Relaxed structures: Fm-3m Au(110) on R-3m KLuS2(10-14)

3 cells of Au(110) on 1 of KLuS2(10-14), with [001] along [1-210]; the film is strained by −1.9% and −4.5% in the plane and +5.5% along its normal. The learned potential PET-MAD placed the film on the substrate, for up to three pairs of terminations. DFT then relaxed up to 6 Å on each side of the interface, with the rest of the substrate held and the rest of the film rigid, and the same atoms of each slab alone.

The interface (24 Au, 7 K, 7 Lu and 14 S atoms), relaxed in r2SCAN+rVV10:
52
Lattice="3.9282 0 0 0 8.5538 0 0 0 44.8" pbc="T T F"
S 1.967 0.157 7.073
K 0.007 6.213 7.074
Lu 0.001 1.848 7.495
S 1.968 3.73 7.451
S 0.002 1.951 10.071
Lu 1.965 3.833 10.136
K 1.967 8.043 10.13
S 0.001 5.646 10.319
S 1.964 3.783 12.847
K 0 1.338 13.039
Lu 0 5.615 13.039
S 1.964 7.447 13.231
S 0 5.587 15.731
K 1.964 3.142 15.923
Lu 1.964 7.419 15.923
S 0 0.697 16.115
S 1.964 7.391 18.616
Lu 0 0.669 18.808
K 0 4.946 18.808
S 1.964 2.501 18.999
S 0.026 0.639 21.5
K 1.993 6.754 21.649
Lu 1.995 2.462 21.682
S 0.033 4.281 21.9
S 2.009 2.455 24.369
Lu 0.048 4.29 24.578
S 2.015 6.076 24.57
K 0.099 0.024 24.712
Au 2.281 2.735 26.901
Au 2.273 5.652 26.966
Au 2.23 8.476 27.305
Au 0.281 4.182 28.38
Au 0.279 1.395 28.519
Au 0.279 7.013 28.561
Au 2.244 2.778 29.988
Au 2.245 5.583 29.966
Au 2.249 8.467 30.151
Au 0.293 1.363 31.587
Au 0.296 4.187 31.564
Au 0.295 7.004 31.597
Au 2.269 2.759 33.125
Au 2.269 5.611 33.125
Au 2.269 8.462 33.125
Au 0.304 1.336 34.654
Au 0.304 4.187 34.654
Au 0.304 7.038 34.654
Au 2.269 2.758 36.261
Au 2.269 5.61 36.261
Au 2.269 8.461 36.261
Au 0.307 1.332 37.68
Au 0.307 4.184 37.68
Au 0.307 7.035 37.68

The slab of R-3m KLuS2(10-14) alone (7 K, 7 Lu and 14 S atoms), relaxed in r2SCAN+rVV10:
28
Lattice="3.9282 0 0 0 8.5538 0 0 0 30.72" pbc="T T F"
S 1.967 0.157 6.506
K 0.007 6.213 6.507
Lu 0.001 1.848 6.928
S 1.968 3.73 6.884
S 0.002 1.951 9.503
Lu 1.965 3.833 9.569
K 1.967 8.043 9.563
S 0.001 5.646 9.752
S 1.964 3.783 12.28
K 0 1.338 12.472
Lu 0 5.615 12.472
S 1.964 7.447 12.664
S 0 5.587 15.164
K 1.964 3.142 15.356
Lu 1.964 7.419 15.356
S 0 0.697 15.548
S 1.964 7.391 18.048
Lu 0 0.669 18.24
K 0 4.946 18.24
S 1.964 2.501 18.432
S 0 0.648 20.957
Lu 1.964 2.446 21.133
K 1.964 6.792 21.143
S 0 4.313 21.219
S 1.964 2.546 23.827
Lu 3.927 4.404 23.779
K 0 0.06 24.227
S 1.963 6.095 24.208

The strained slab of Fm-3m Au(110) alone (24 Au atoms), relaxed in r2SCAN+rVV10:
24
Lattice="3.9282 0 0 0 8.5538 0 0 0 24" pbc="T T F"
Au 2.28 2.762 6.795
Au 2.28 5.614 6.795
Au 2.28 8.465 6.795
Au 0.316 1.337 8.173
Au 0.316 4.188 8.173
Au 0.316 7.039 8.173
Au 2.28 2.762 9.733
Au 2.28 5.614 9.733
Au 2.28 8.465 9.733
Au 0.316 1.337 11.236
Au 0.316 4.188 11.236
Au 0.316 7.039 11.236
Au 2.28 2.763 12.779
Au 2.28 5.614 12.779
Au 2.28 8.465 12.779
Au 0.315 1.339 14.308
Au 0.315 4.19 14.308
Au 0.315 7.041 14.308
Au 2.28 2.762 15.915
Au 2.28 5.613 15.915
Au 2.28 8.464 15.915
Au 0.318 1.335 17.334
Au 0.318 4.187 17.334
Au 0.318 7.038 17.334
